Relaxed structures from a DFT study of the Σ31 (651)[-111] symmetric tilt grain boundary in CsCl-type IrAl

They can include metastable forms and reference structures, such as a clean host or a free molecule. Learned potentials proposed many of the starting structures, and made any amorphous part.

One form of the boundary (64 Al and 64 Ir atoms), relaxed in r2SCAN:
128
Lattice="5.1851 0 0 1.7284 13.6091 0 0 0 25.0734" pbc="T T T"
Al 2.589 1.772 0.215
Ir 5.172 1.776 0.22
Ir 1.697 4.172 0.599
Al 4.298 4.17 0.603
Ir 3.46 6.589 0.85
Al 0.855 6.584 0.858
Ir 5.239 9.028 1.192
Al 2.641 9.056 1.231
Ir 1.763 11.446 1.585
Al 4.36 11.453 1.623
Ir 1.725 0.254 2.031
Al 4.334 0.274 2.075
Al 0.82 2.613 2.61
Ir 3.405 2.659 2.554
Al 2.545 5.024 2.865
Ir 5.15 5.023 2.853
Ir 1.721 7.441 3.025
Al 4.288 7.445 3.037
Ir 3.506 9.929 3.442
Al 6.105 10.067 3.6
Al 2.637 12.319 3.882
Ir 5.193 12.435 3.864
Al 2.492 1.102 4.52
Ir 5.079 1.115 4.474
Ir 1.652 3.506 4.961
Al 4.227 3.443 5.077
Ir 3.396 5.916 5.058
Al 0.811 5.961 5.073
Ir 5.172 8.348 5.102
Al 2.558 8.367 5.123
Al 4.293 12.174 6.147
Ir 1.718 12.324 6.143
Al 6.048 10.02 6.659
Ir 3.477 9.824 6.839
Al 0.747 1.996 6.933
Ir 1.684 7.227 7.129
Al 4.266 7.26 7.107
Al 2.515 4.765 7.212
Ir 5.132 4.754 7.211
Ir 3.366 2.37 7.486
Al 5.953 13.597 8.033
Ir 3.406 13.523 8.146
Ir 1.788 11.203 8.689
Al 4.389 11.213 8.665
Al 2.6 8.797 8.943
Ir 5.202 8.772 8.973
Al 0.814 6.297 9.259
Ir 3.43 6.312 9.265
Ir 1.658 3.916 9.535
Al 4.255 3.856 9.454
Al 2.544 1.536 9.862
Ir 5.125 1.527 9.941
Al 2.595 12.753 10.446
Ir 5.188 12.742 10.473
Ir 3.477 10.296 10.904
Al 6.062 10.314 10.858
Ir 1.729 7.877 11.181
Al 4.325 7.888 11.166
Al 2.54 5.425 11.479
Ir 5.133 5.45 11.492
Al 0.814 3.039 11.824
Ir 3.399 3.046 11.829
Ir 1.708 0.652 12.276
Al 4.311 0.662 12.267
Ir 1.741 11.833 12.756
Al 4.325 11.837 12.751
Al 2.615 9.439 13.14
Ir 5.216 9.437 13.135
Ir 3.453 7.02 13.386
Al 6.058 7.025 13.394
Ir 1.674 4.581 13.729
Al 4.273 4.553 13.768
Ir 5.151 2.163 14.121
Al 2.553 2.156 14.16
Al 2.58 13.335 14.612
Ir 5.188 13.355 14.568
Ir 3.508 10.95 15.091
Al 6.094 10.996 15.147
Ir 1.764 8.587 15.389
Al 4.368 8.585 15.402
Al 2.625 6.164 15.573
Ir 5.192 6.168 15.562
Ir 3.408 3.681 15.979
Al 0.808 3.542 16.137
Ir 1.72 1.174 16.4
Al 4.276 1.29 16.419
Ir 1.835 12.494 17.01
Al 4.422 12.507 17.056
Ir 5.261 10.103 17.498
Ir 1.741 5.261 17.639
Al 6.102 7.648 17.61
Ir 3.518 7.693 17.595
Al 2.686 10.166 17.614
Al 4.355 5.242 17.66
Ir 5.195 1.285 18.68
Al 2.62 1.435 18.684
Al 0.866 3.589 19.195
Ir 3.437 3.785 19.376
Al 6.166 11.614 19.469
Al 2.647 6.349 19.644
Ir 5.229 6.382 19.665
Al 4.398 8.844 19.749
Ir 1.782 8.855 19.748
Ir 3.547 11.239 20.023
Al 0.961 0.012 20.569
Ir 3.508 0.086 20.682
Al 2.524 2.396 21.202
Ir 5.125 2.406 21.225
Ir 1.712 4.837 21.51
Al 4.314 4.812 21.48
Ir 3.483 7.297 21.802
Al 6.1 7.312 21.796
Al 2.659 9.753 21.99
Ir 5.255 9.693 22.071
Al 4.37 12.073 22.399
Ir 1.788 12.083 22.477
Ir 1.725 0.867 23.01
Al 4.319 0.856 22.983
Al 0.851 3.295 23.395
Ir 3.436 3.313 23.441
Al 2.588 5.721 23.702
Ir 5.185 5.732 23.718
Ir 1.781 8.159 24.029
Al 4.374 8.184 24.016
Ir 3.514 10.563 24.366
Al 6.1 10.57 24.361
Al 2.602 12.947 24.804
Ir 5.206 12.957 24.812

One form of the boundary (60 Al and 60 Ir atoms), relaxed in r2SCAN:
120
Lattice="5.1851 0 0 1.7284 13.6091 0 0 0 23.5515" pbc="T T T"
Al 2.568 1.715 0.157
Ir 5.168 1.724 0.179
Ir 1.715 4.138 0.518
Al 4.288 4.125 0.518
Al 0.892 6.649 0.931
Ir 3.482 6.621 0.896
Ir 5.226 9.069 1.236
Al 2.642 9.072 1.272
Ir 1.754 11.483 1.622
Al 4.363 11.507 1.666
Ir 1.696 0.25 2.133
Al 4.293 0.205 2.189
Al 0.813 2.593 2.478
Ir 3.42 2.59 2.468
Al 2.545 5.017 2.691
Ir 5.165 5.014 2.676
Ir 1.778 7.543 3.118
Al 4.383 7.69 3.268
Al 6.113 9.95 3.502
Ir 3.48 10.061 3.48
Al 2.511 12.322 4.114
Ir 5.101 12.33 4.065
Ir 5.114 1.095 4.573
Al 2.501 1.026 4.702
Ir 1.665 3.491 4.687
Al 4.261 3.538 4.7
Ir 3.44 5.937 4.74
Al 0.824 5.945 4.762
Al 2.567 9.778 5.762
Ir 5.176 9.924 5.758
Al 4.317 7.616 6.289
Ir 1.745 7.427 6.452
Al 5.937 13.181 6.524
Al 2.53 4.839 6.735
Al 0.783 2.343 6.847
Ir 3.404 2.332 6.847
Ir 5.134 4.802 6.758
Ir 3.376 13.575 7.142
Al 4.236 11.201 7.653
Ir 1.683 11.131 7.766
Al 2.659 8.814 8.282
Ir 5.242 8.806 8.302
Al 0.856 6.386 8.559
Ir 3.456 6.357 8.587
Ir 1.694 3.887 8.892
Al 4.26 3.872 8.889
Al 2.533 1.443 9.107
Ir 5.122 1.5 9.194
Al 2.558 12.742 9.507
Ir 5.144 12.742 9.608
Ir 3.468 10.365 10.077
Al 6.07 10.379 10.052
Ir 1.726 7.888 10.494
Al 4.317 7.899 10.459
Al 2.565 5.449 10.783
Ir 5.157 5.436 10.787
Al 0.808 2.993 11.122
Ir 3.401 3.012 11.132
Ir 1.696 0.625 11.521
Al 4.284 0.62 11.517
Al 4.345 11.894 11.933
Ir 1.745 11.885 11.955
Al 2.626 9.484 12.294
Ir 5.199 9.472 12.294
Ir 3.431 6.988 12.672
Al 6.021 6.96 12.706
Ir 1.687 4.54 13.011
Al 4.272 4.537 13.048
Al 2.55 2.102 13.442
Ir 5.16 2.126 13.397
Ir 5.217 13.359 13.908
Al 2.62 13.405 13.965
Ir 3.493 11.02 14.244
Al 6.101 11.016 14.254
Ir 1.749 8.595 14.452
Al 4.368 8.592 14.467
Ir 5.136 6.066 14.894
Al 2.53 5.919 15.043
Ir 3.434 3.548 15.256
Al 0.801 3.659 15.278
Ir 1.813 1.279 15.84
Al 4.402 1.287 15.89
Ir 1.8 12.514 16.348
Ir 3.473 7.672 16.516
Al 6.089 7.664 16.538
Al 2.653 10.071 16.476
Ir 5.249 10.118 16.462
Al 4.412 12.583 16.478
Ir 1.737 3.685 17.533
Al 4.347 3.831 17.538
Al 2.596 5.993 18.064
Ir 5.168 6.183 18.228
Al 0.976 0.428 18.3
Ir 1.78 8.807 18.534
Al 4.383 8.771 18.511
Ir 3.509 11.277 18.623
Al 6.13 11.267 18.623
Ir 3.537 0.034 18.918
Al 2.677 2.409 19.429
Ir 5.23 2.478 19.541
Ir 1.672 4.803 20.077
Al 4.255 4.795 20.058
Al 6.057 7.223 20.335
Ir 3.458 7.253 20.362
Al 2.654 9.737 20.665
Ir 5.219 9.722 20.668
Al 4.381 12.166 20.883
Ir 1.791 12.109 20.969
Al 4.356 0.867 21.282
Ir 1.77 0.867 21.384
Al 0.843 3.23 21.828
Ir 3.446 3.244 21.853
Al 2.596 5.71 22.235
Ir 5.188 5.721 22.269
Ir 1.757 8.173 22.563
Al 4.349 8.16 22.559
Ir 3.512 10.597 22.907
Al 6.105 10.616 22.897
Al 2.629 12.99 23.293
Ir 5.218 12.984 23.297

One form of the boundary (62 Al and 62 Ir atoms), relaxed in r2SCAN:
124
Lattice="5.1851 0 0 1.7284 13.6091 0 0 0 24.4018" pbc="T T T"
Al 2.526 2.035 0.177
Ir 5.121 2.041 0.178
Al 4.243 4.447 0.6
Ir 1.648 4.472 0.585
Ir 3.419 6.916 0.951
Al 6.018 6.916 0.958
Ir 5.175 9.342 1.263
Al 2.591 9.355 1.274
Ir 1.733 11.73 1.562
Al 4.303 11.747 1.6
Ir 1.676 0.532 2.019
Al 4.285 0.547 2.039
Al 0.779 2.887 2.508
Ir 3.355 2.918 2.475
Al 2.513 5.302 2.815
Ir 5.127 5.325 2.804
Ir 1.716 7.8 3.182
Al 4.308 7.838 3.231
Ir 3.426 10.247 3.52
Al 6.033 10.264 3.549
Ir 5.145 12.644 3.782
Al 2.542 12.687 3.974
Ir 5.128 1.396 4.37
Al 2.534 1.209 4.7
Ir 1.665 3.707 4.794
Al 4.229 3.692 4.816
Ir 3.409 6.15 4.96
Al 0.793 6.171 4.971
Ir 5.165 8.789 5.434
Al 2.598 8.927 5.584
Al 4.225 11.469 5.733
Ir 1.625 11.246 5.785
Al 0.816 1.999 6.915
Ir 3.408 2.139 7.027
Ir 5.134 4.638 6.996
Al 2.553 4.664 6.992
Ir 1.715 7.094 7.009
Al 4.293 7.1 7.004
Al 6.015 13.252 7.403
Ir 3.44 13.094 7.685
Al 4.414 10.825 8.279
Ir 1.803 10.879 8.34
Ir 5.242 8.526 8.735
Al 2.672 8.581 8.686
Al 0.852 6.03 9.048
Ir 3.46 6.031 9.061
Ir 1.705 3.602 9.182
Al 4.292 3.58 9.157
Al 2.588 1.18 9.397
Ir 5.169 1.214 9.496
Al 2.651 12.456 10.022
Ir 5.239 12.444 10.081
Al 6.113 10.034 10.547
Ir 3.518 10.029 10.583
Ir 1.789 7.573 10.939
Al 4.373 7.603 10.91
Al 2.586 5.121 11.224
Ir 5.192 5.136 11.232
Al 0.852 2.719 11.47
Ir 3.439 2.735 11.467
Ir 1.751 0.361 11.893
Al 4.352 0.361 11.895
Ir 1.792 11.568 12.379
Al 4.388 11.574 12.378
Ir 5.265 9.137 12.786
Al 2.67 9.162 12.801
Al 0.895 6.693 13.159
Ir 3.494 6.693 13.152
Ir 1.738 4.267 13.464
Al 4.323 4.254 13.474
Al 2.61 1.862 13.801
Ir 5.18 1.879 13.763
Al 2.629 13.062 14.239
Ir 5.237 13.077 14.22
Ir 3.559 10.691 14.676
Al 6.135 10.722 14.708
Ir 1.786 8.284 15.005
Al 4.4 8.307 15.016
Al 2.605 5.771 15.432
Ir 5.198 5.809 15.383
Al 0.881 3.346 15.75
Ir 3.487 3.362 15.721
Ir 1.768 0.965 15.983
Al 4.371 0.922 16.175
Ir 1.785 12.213 16.57
Al 4.38 12.4 16.9
Al 2.685 9.917 17.017
Ir 5.249 9.902 16.995
Al 6.121 7.439 17.172
Ir 3.504 7.459 17.161
Ir 1.748 4.82 17.635
Al 4.315 4.682 17.785
Al 2.689 2.14 17.934
Ir 5.288 2.363 17.986
Al 6.097 11.61 19.116
Al 2.62 6.509 19.205
Ir 5.198 6.515 19.21
Al 4.36 8.945 19.193
Ir 1.779 8.971 19.197
Ir 3.506 11.47 19.228
Al 0.899 0.357 19.604
Ir 3.473 0.515 19.885
Ir 5.111 2.73 20.54
Al 2.499 2.784 20.48
Al 4.242 5.028 20.887
Ir 1.672 5.083 20.936
Al 6.062 7.579 21.249
Ir 3.454 7.578 21.262
Al 2.622 10.029 21.358
Ir 5.209 10.007 21.383
Al 4.325 12.429 21.598
Ir 1.745 12.395 21.697
Al 4.263 1.153 22.223
Ir 1.674 1.165 22.282
Al 0.8 3.575 22.748
Ir 3.395 3.58 22.783
Al 2.54 6.006 23.11
Ir 5.125 6.036 23.14
Ir 1.722 8.473 23.433
Al 4.328 8.488 23.425
Ir 3.474 10.874 23.668
Al 6.061 10.89 23.671
Al 2.561 13.248 24.096
Ir 5.162 13.248 24.094

One form of the boundary (64 Al and 64 Ir atoms), relaxed in r2SCAN:
128
Lattice="5.1851 0 0 1.7284 13.6091 0 0 0 25.0376" pbc="T T T"
Al 3 10.965 0.228
Ir 5.599 10.967 0.259
Ir 2.132 13.359 0.647
Al 4.712 13.379 0.623
Ir 2.145 2.186 1.043
Al 4.738 2.194 1.041
Al 1.311 4.61 1.4
Ir 3.904 4.619 1.398
Al 3.065 7.035 1.818
Ir 5.646 7.055 1.794
Ir 2.179 9.447 2.182
Al 4.778 9.449 2.214
Ir 3.843 11.827 2.55
Al 6.426 11.831 2.545
Ir 3.841 0.637 2.89
Al 1.233 0.658 2.916
Ir 0.414 3.094 3.275
Al 3.021 3.095 3.324
Ir 2.197 5.491 3.639
Al 4.784 5.469 3.686
Al 1.364 7.916 4.136
Ir 3.955 7.916 4.072
Ir 5.61 10.304 4.531
Al 3.021 10.326 4.557
Ir 1.998 12.724 4.788
Al 4.575 12.675 4.81
Ir 2.035 1.552 5.088
Al 4.654 1.612 5.191
Ir 3.988 3.947 5.591
Al 1.422 3.868 5.733
Al 3.165 6.312 5.916
Ir 5.781 6.273 5.866
Ir 2.221 8.783 6.384
Al 4.8 8.989 6.68
Al 0.885 0.172 6.935
Ir 3.483 0.162 6.9
Ir 3.522 11.331 6.896
Al 6.143 11.363 6.966
Al 5.279 4.559 7.994
Al 1.749 6.976 8.025
Ir 2.658 4.526 8.064
Ir 4.348 6.967 8.06
Al 3.935 2.184 8.28
Ir 1.357 1.978 8.576
Al 4.03 13.116 9.044
Ir 6.645 13.077 9.094
Al 2.286 10.673 9.227
Ir 4.852 10.752 9.369
Al 5.518 8.417 9.769
Ir 2.899 8.357 9.872
Al 3.711 5.87 10.15
Ir 1.134 5.919 10.172
Al 2.157 3.522 10.403
Ir 4.746 3.5 10.429
Al 0.499 1.111 10.825
Ir 3.091 1.111 10.888
Ir 3.061 12.295 11.321
Al 5.648 12.273 11.274
Al 3.885 9.899 11.636
Ir 1.279 9.899 11.685
Al 2.097 7.462 12.044
Ir 4.705 7.441 12.07
Ir 2.978 5.023 12.41
Al 5.561 5.026 12.415
Al 3.914 2.645 12.746
Ir 1.315 2.642 12.778
Al 2.201 0.23 13.142
Ir 4.782 0.25 13.166
Al 2.175 11.415 13.56
Ir 4.768 11.423 13.562
Ir 3.009 8.991 13.917
Al 5.602 8.999 13.919
Ir 1.268 6.554 14.313
Al 3.848 6.574 14.337
Al 2.136 4.16 14.732
Ir 4.734 4.162 14.701
Al 0.488 1.778 15.064
Ir 3.071 1.782 15.068
Ir 3.072 12.972 15.408
Al 5.681 12.951 15.434
Al 3.892 10.514 15.842
Ir 6.499 10.515 15.794
Al 2.13 8.14 16.205
Ir 4.716 8.118 16.157
Ir 2.958 5.693 16.591
Al 5.55 5.693 16.654
Ir 1.303 3.305 17.05
Al 3.892 3.283 17.075
Al 2.338 0.934 17.329
Ir 4.915 0.885 17.307
Ir 4.879 12.057 17.607
Al 2.26 11.997 17.71
Ir 2.925 9.662 18.11
Al 5.492 9.741 18.252
Ir 1.133 7.336 18.385
Al 3.748 7.298 18.435
Ir 4.692 4.826 18.903
Al 2.114 4.62 19.199
Ir 3.391 2.278 19.415
Ir 3.43 13.447 19.419
Al 0.77 2.246 19.485
Al 6.029 13.437 19.454
Al 5.165 6.633 20.544
Al 1.634 9.05 20.512
Ir 2.566 6.643 20.579
Ir 4.256 9.083 20.583
Al 2.978 11.425 20.799
Ir 5.556 11.631 21.095
Ir 0.268 0.532 21.612
Al 2.884 0.493 21.563
Al 4.628 2.936 21.746
Ir 2.061 2.858 21.888
Al 1.395 5.192 22.288
Ir 4.015 5.252 22.391
Al 3.202 7.739 22.669
Ir 5.78 7.69 22.69
Ir 2.168 10.109 22.948
Al 4.756 10.087 22.922
Al 6.414 12.498 23.343
Ir 3.822 12.498 23.407
Al 1.266 1.336 23.793
Ir 3.852 1.314 23.84
Al 3.028 3.71 24.155
Ir 5.635 3.71 24.204
Al 4.817 6.147 24.563
Ir 2.208 6.168 24.589
Al 1.352 8.583 24.934
Ir 3.935 8.586 24.929

One form of the boundary (64 Al and 64 Ir atoms), relaxed in r2SCAN:
128
Lattice="5.1851 0 0 1.7284 13.6091 0 0 0 25.0734" pbc="T T T"
Al 2.582 7.467 0.02
Ir 5.164 7.456 0.012
Al 4.27 9.843 0.464
Ir 1.671 9.851 0.458
Al 5.996 12.229 0.809
Ir 3.404 12.254 0.795
Al 0.868 1.084 1.122
Ir 3.457 1.073 1.106
Al 2.605 3.509 1.429
Ir 5.205 3.491 1.383
Ir 1.731 5.937 1.814
Al 4.323 5.948 1.842
Ir 3.397 8.331 2.347
Al 6 8.34 2.425
Al 2.526 10.66 2.834
Ir 5.115 10.72 2.753
Ir 1.702 13.116 3.022
Al 4.27 13.101 3.028
Ir 1.745 1.967 3.314
Al 4.328 1.992 3.344
Al 0.932 4.409 3.622
Ir 3.516 4.398 3.599
Ir 5.134 6.718 4.142
Al 2.496 6.792 4.255
Ir 1.638 9.175 4.802
Ir 3.403 11.558 5.076
Al 5.972 11.57 5.075
Ir 3.412 0.423 5.159
Al 0.809 0.456 5.18
Ir 5.205 3.02 5.448
Al 4.204 8.8 5.355
Al 2.591 3.215 5.629
Al 0.837 5.369 6.14
Ir 3.447 5.519 6.144
Ir 1.715 1.543 7.185
Al 4.286 1.562 7.164
Al 2.499 10.248 7.21
Ir 1.667 12.721 7.229
Al 4.268 12.765 7.214
Ir 5.109 10.311 7.326
Ir 3.35 7.92 7.814
Al 5.949 7.907 7.768
Al 4.366 5.515 8.405
Ir 1.737 5.631 8.424
Al 2.649 3.263 8.687
Ir 5.234 3.124 8.845
Al 0.832 0.641 9.251
Ir 3.45 0.637 9.262
Ir 3.422 11.827 9.435
Al 6.002 11.829 9.422
Al 4.277 9.418 9.677
Ir 1.677 9.464 9.733
Al 2.605 7.079 10.213
Ir 5.182 7.058 10.257
Al 0.903 4.648 10.665
Ir 3.491 4.642 10.703
Ir 1.783 2.223 11.095
Al 4.369 2.251 11.056
Ir 1.732 13.393 11.438
Al 4.312 13.389 11.43
Al 2.57 10.975 11.684
Ir 5.154 10.977 11.689
Ir 3.444 8.581 12.068
Al 6.045 8.576 12.073
Ir 1.749 6.153 12.549
Al 4.331 6.142 12.557
Al 2.643 3.766 13
Ir 5.242 3.758 12.995
Al 0.917 1.38 13.345
Ir 3.509 1.355 13.332
Ir 3.456 12.536 13.643
Al 6.045 12.525 13.658
Ir 1.708 10.118 13.92
Al 4.308 10.1 13.966
Al 2.59 7.661 14.378
Ir 5.182 7.672 14.351
Ir 3.517 5.278 14.884
Al 0.913 5.269 14.962
Ir 1.799 2.889 15.29
Al 4.387 2.949 15.371
Al 2.643 0.508 15.565
Ir 5.212 0.493 15.559
Al 2.585 11.617 15.881
Ir 5.169 11.642 15.851
Ir 3.397 9.211 16.135
Al 5.981 9.2 16.159
Ir 1.78 6.891 16.678
Al 4.417 6.817 16.792
Ir 5.275 4.434 17.339
Al 0.942 2.039 17.612
Ir 3.51 2.051 17.613
Ir 3.501 13.187 17.696
Al 6.104 13.154 17.717
Al 2.71 4.809 17.891
Ir 1.708 10.59 17.985
Al 4.322 10.394 18.165
Ir 3.466 8.09 18.681
Al 6.077 8.24 18.677
Al 4.415 3.362 19.747
Al 2.627 12.047 19.701
Ir 5.198 12.066 19.722
Al 2.645 0.844 19.751
Ir 5.246 0.888 19.766
Ir 1.804 3.299 19.863
Al 0.965 5.702 20.304
Ir 3.563 5.69 20.35
Al 2.548 8.094 20.942
Ir 5.177 7.978 20.96
Al 4.265 10.346 21.224
Ir 1.679 10.485 21.382
Ir 3.464 12.972 21.799
Al 6.082 12.968 21.788
Al 0.911 1.78 21.959
Ir 3.492 1.782 21.972
Al 2.637 4.191 22.213
Ir 5.236 4.146 22.27
Al 4.308 6.53 22.749
Ir 1.731 6.551 22.793
Ir 3.422 8.968 23.239
Al 6.01 8.961 23.201
Al 2.544 11.358 23.593
Ir 5.131 11.386 23.632
Al 2.601 0.22 23.966
Ir 5.181 0.216 23.974
Ir 1.759 2.632 24.225
Al 4.343 2.634 24.221
Al 0.868 5.033 24.609
Ir 3.47 5.028 24.604

The cleaved cell (64 Al and 64 Ir atoms), relaxed in r2SCAN:
128
Lattice="5.1851 0 0 1.7284 13.6091 0 0 0 38.0734" pbc="T T F"
Al 0.837 3.889 6.945
Ir 3.438 3.854 7.071
Al 4.279 1.501 7.158
Ir 1.68 1.512 7.398
Al 4.325 12.735 7.509
Ir 1.723 12.794 7.758
Al 2.578 10.373 7.865
Ir 5.171 10.385 8.107
Al 6.051 7.968 8.249
Ir 3.445 8.013 8.464
Al 4.326 5.627 8.563
Ir 1.709 5.562 8.756
Al 2.569 3.105 9.193
Ir 5.173 3.129 9.26
Al 0.843 0.711 9.558
Ir 3.445 0.722 9.622
Al 6.041 11.902 9.89
Ir 3.451 11.919 9.973
Ir 1.72 9.495 10.329
Al 4.316 9.486 10.252
Al 2.603 7.063 10.613
Ir 5.2 7.052 10.681
Al 0.892 4.681 11.019
Ir 3.482 4.658 11.097
Ir 1.736 2.263 11.501
Al 4.33 2.263 11.476
Al 4.324 13.459 11.827
Ir 1.731 13.46 11.855
Al 2.592 11.03 12.157
Ir 5.176 11.038 12.184
Ir 3.462 8.588 12.54
Al 6.046 8.585 12.527
Ir 1.746 6.17 12.964
Al 4.331 6.162 12.961
Al 2.635 3.801 13.393
Ir 5.235 3.79 13.41
Al 0.902 1.416 13.768
Ir 3.49 1.401 13.757
Ir 3.458 12.587 14.083
Al 6.053 12.576 14.086
Ir 1.716 10.148 14.374
Al 4.313 10.128 14.407
Al 2.589 7.68 14.809
Ir 5.185 7.687 14.794
Ir 3.512 5.302 15.301
Al 0.909 5.299 15.378
Ir 1.792 2.926 15.716
Al 4.381 2.982 15.786
Al 2.639 0.545 15.992
Ir 5.206 0.532 15.988
Al 2.588 11.649 16.311
Ir 5.171 11.675 16.284
Ir 3.396 9.235 16.571
Al 5.98 9.226 16.592
Ir 1.779 6.914 17.109
Al 4.415 6.842 17.216
Ir 5.275 4.461 17.772
Al 0.94 2.071 18.037
Ir 3.509 2.085 18.038
Ir 3.5 13.222 18.12
Al 6.103 13.188 18.144
Al 2.707 4.835 18.32
Ir 1.704 10.617 18.416
Al 4.319 10.422 18.589
Ir 3.469 8.114 19.108
Al 6.079 8.262 19.105
Al 2.627 12.082 20.12
Ir 5.194 12.096 20.141
Al 2.647 0.876 20.178
Ir 5.247 0.921 20.192
Al 4.412 3.385 20.185
Ir 1.804 3.32 20.294
Al 0.958 5.716 20.733
Ir 3.553 5.705 20.78
Ir 5.174 7.983 21.381
Al 2.541 8.1 21.362
Al 4.259 10.352 21.618
Ir 1.675 10.501 21.774
Ir 3.465 13.01 22.21
Al 6.086 13.004 22.197
Al 0.914 1.815 22.398
Ir 3.494 1.818 22.401
Al 2.636 4.21 22.665
Ir 5.234 4.166 22.713
Al 4.305 6.535 23.185
Ir 1.732 6.55 23.215
Ir 3.425 8.974 23.631
Al 6.009 8.968 23.602
Al 2.553 11.388 23.977
Ir 5.138 11.417 24.007
Al 2.602 0.269 24.378
Ir 5.179 0.265 24.378
Ir 1.754 2.673 24.675
Al 4.344 2.676 24.699
Al 0.864 5.045 25.088
Ir 3.466 5.039 25.068
Al 2.571 7.442 25.504
Ir 5.169 7.446 25.489
Ir 1.69 9.875 25.866
Al 4.285 9.871 25.886
Ir 3.413 12.306 26.231
Al 6.009 12.297 26.252
Al 0.845 1.129 26.623
Ir 3.431 1.13 26.596
Ir 5.189 3.532 26.97
Al 2.6 3.553 27.054
Ir 1.724 5.918 27.366
Al 4.312 5.928 27.434
Ir 3.423 8.347 27.72
Al 6.018 8.34 27.797
Ir 5.141 10.766 28.088
Al 2.548 10.752 28.171
Ir 1.677 13.186 28.458
Al 4.264 13.174 28.519
Ir 1.689 1.997 28.82
Al 4.272 1.97 28.889
Ir 3.416 4.431 29.307
Al 0.847 4.488 29.506
Ir 5.147 6.869 29.589
Al 2.569 6.831 29.806
Ir 1.685 9.24 29.949
Al 4.277 9.227 30.191
Ir 3.414 11.646 30.309
Al 6.015 11.586 30.555
Ir 3.376 0.372 30.679
Al 0.789 0.359 30.914
Ir 5.144 2.717 31.007
Al 2.545 2.757 31.128

The cleaved cell (64 Al and 64 Ir atoms), relaxed in r2SCAN:
128
Lattice="5.1851 0 0 1.7284 13.6091 0 0 0 38.0734" pbc="T T F"
Al 2.558 2.379 6.943
Ir 5.158 2.341 7.071
Al 2.54 13.594 7.153
Ir 3.399 0.001 7.397
Al 6.038 11.217 7.517
Ir 3.438 11.278 7.769
Al 4.297 8.86 7.877
Ir 1.705 8.872 8.129
Al 2.589 6.463 8.259
Ir 5.167 6.508 8.483
Al 0.862 4.124 8.556
Ir 3.43 4.058 8.763
Al 4.287 1.595 9.188
Ir 1.705 1.622 9.258
Ir 1.701 12.814 9.621
Al 4.286 12.804 9.553
Al 2.574 10.384 9.903
Ir 5.168 10.398 9.994
Al 6.038 7.974 10.278
Ir 3.443 7.982 10.361
Al 4.328 5.561 10.625
Ir 1.74 5.551 10.702
Al 2.613 3.182 11.011
Ir 5.2 3.158 11.095
Al 0.853 0.747 11.46
Ir 3.446 0.751 11.491
Al 6.036 11.936 11.822
Ir 3.441 11.94 11.852
Ir 1.719 9.513 12.22
Al 4.312 9.507 12.188
Al 2.588 7.077 12.566
Ir 5.19 7.079 12.593
Al 0.879 4.68 12.961
Ir 3.476 4.68 12.986
Ir 1.757 2.289 13.378
Al 4.349 2.297 13.354
Ir 1.734 13.489 13.743
Al 4.328 13.49 13.736
Al 2.587 11.06 14.078
Ir 5.169 11.063 14.085
Ir 3.452 8.617 14.454
Al 6.04 8.613 14.457
Ir 1.739 6.193 14.874
Al 4.32 6.182 14.887
Al 2.629 3.819 15.306
Ir 5.226 3.81 15.297
Ir 3.497 1.424 15.646
Al 0.907 1.443 15.663
Ir 3.457 12.615 15.981
Al 6.054 12.605 15.996
Ir 1.71 10.178 16.283
Al 4.309 10.157 16.327
Al 2.584 7.704 16.729
Ir 5.18 7.714 16.703
Ir 3.506 5.325 17.202
Al 0.903 5.318 17.297
Ir 1.785 2.944 17.602
Al 4.377 3.009 17.7
Al 2.642 0.575 17.898
Ir 5.207 0.558 17.886
Al 2.587 11.679 18.223
Ir 5.169 11.705 18.19
Ir 3.392 9.264 18.483
Al 5.973 9.253 18.51
Ir 1.775 6.942 19.016
Al 4.413 6.868 19.124
Ir 5.269 4.49 19.675
Al 0.941 2.104 19.944
Ir 3.508 2.112 19.938
Al 6.101 13.219 20.05
Ir 3.497 13.252 20.026
Al 2.713 4.907 20.278
Ir 1.702 10.646 20.326
Al 4.316 10.437 20.514
Ir 3.468 8.128 21.021
Al 6.084 8.285 21.025
Al 2.625 12.109 22.031
Ir 5.193 12.124 22.048
Al 2.643 0.906 22.083
Ir 5.243 0.952 22.092
Al 4.412 3.418 22.107
Ir 1.805 3.357 22.189
Ir 3.561 5.747 22.7
Al 0.968 5.757 22.684
Ir 5.177 8.026 23.298
Al 2.55 8.143 23.29
Al 4.266 10.405 23.57
Ir 1.678 10.533 23.69
Ir 3.462 13.043 24.115
Al 6.079 13.034 24.11
Al 0.902 1.846 24.299
Ir 3.484 1.855 24.294
Ir 5.241 4.206 24.605
Al 2.641 4.251 24.59
Ir 1.742 6.592 25.136
Al 4.32 6.583 25.123
Al 6.014 9.002 25.542
Ir 3.433 9.01 25.558
Al 2.553 11.424 25.907
Ir 5.14 11.452 25.919
Al 2.594 0.298 26.295
Ir 5.172 0.298 26.276
Ir 1.729 2.71 26.558
Al 4.321 2.705 26.582
Al 0.875 5.111 27.039
Ir 3.47 5.08 26.961
Ir 5.174 7.483 27.413
Al 2.583 7.49 27.467
Ir 1.686 9.92 27.768
Al 4.284 9.91 27.84
Ir 3.416 12.347 28.118
Al 6.009 12.329 28.194
Al 0.832 1.153 28.538
Ir 3.426 1.169 28.476
Ir 5.159 3.566 28.81
Al 2.552 3.546 28.875
Ir 1.685 5.993 29.321
Al 4.299 6.049 29.49
Ir 3.409 8.436 29.632
Al 6.02 8.4 29.83
Ir 5.142 10.822 29.988
Al 2.549 10.803 30.216
Ir 1.694 13.227 30.33
Al 4.292 13.172 30.565
Ir 1.666 1.961 30.692
Al 4.265 1.938 30.926
Ir 3.418 4.287 31.003
Al 0.816 4.335 31.13
